Relaxed structures: GaSb/InP on InAs0.5P0.5(001)

Each layer is strained to the substrate's lattice, and an alloy is one quasirandom cell.

A superlattice of the two layers (Ga6In6P6Sb6), relaxed in r2SCAN:
24
Lattice="4.2327 0 0 0 4.2327 0 0 0 35.9637" pbc="T T T"
Ga 0 0 0.788
Sb 2.116 0 2.339
Ga 2.116 2.116 3.884
Sb 0 2.116 5.437
Ga 0 0 6.99
Sb 2.116 0 8.544
Ga 2.116 2.116 10.098
Sb 0 2.116 11.651
Ga 0 0 13.204
Sb 2.116 0 14.757
Ga 2.116 2.116 16.312
Sb 0 2.116 17.849
In 0 0 19.633
P 2.116 0 21.079
In 2.116 2.116 22.527
P 0 2.116 23.967
In 0 0 25.409
P 2.116 0 26.849
In 2.116 2.116 28.291
P 0 2.116 29.732
In 0 0 31.174
P 2.116 0 32.615
In 2.116 2.116 34.056
P 0 2.116 35.512
